Relaxed structures from a DFT study of the gas-phase oxidative addition RhCl(CO) + CH3OH → RhH(CH3O)Cl(CO)

They can include metastable forms and fragments. Learned potentials proposed many of the starting structures.

A free molecule (2 C, 1 Cl, 4 H, 2 O and 1 Rh atoms, singlet), relaxed in ωB97X-D3(BJ):
10
pbc="F F F"
Rh -0.089 0.017 0.633
C -0.448 -0.058 -1.662
H 0.223 -0.663 -2.298
H -1.399 0.171 -2.178
H -0.818 -0.868 -0.86
O 0.141 1.012 -1.051
C 0.8 1.023 1.904
O 1.364 1.596 2.702
Cl -0.94 -1.443 2.185
H 1.167 -0.786 0.625

The reactants' complex (2 C, 1 Cl, 4 H, 2 O and 1 Rh atoms, triplet), relaxed in ωB97X-D3(BJ):
10
pbc="F F F"
Rh -0.101 -1.264 1.279
C -2.012 -1.301 1.146
O -3.147 -1.303 1.051
Cl 2.221 -1.353 1.451
C 0.341 0.898 -1.153
H 0.824 1.807 -1.548
H 0.808 0.009 -1.608
H -0.726 0.922 -1.414
O 0.43 0.861 0.274
H 1.361 0.726 0.522
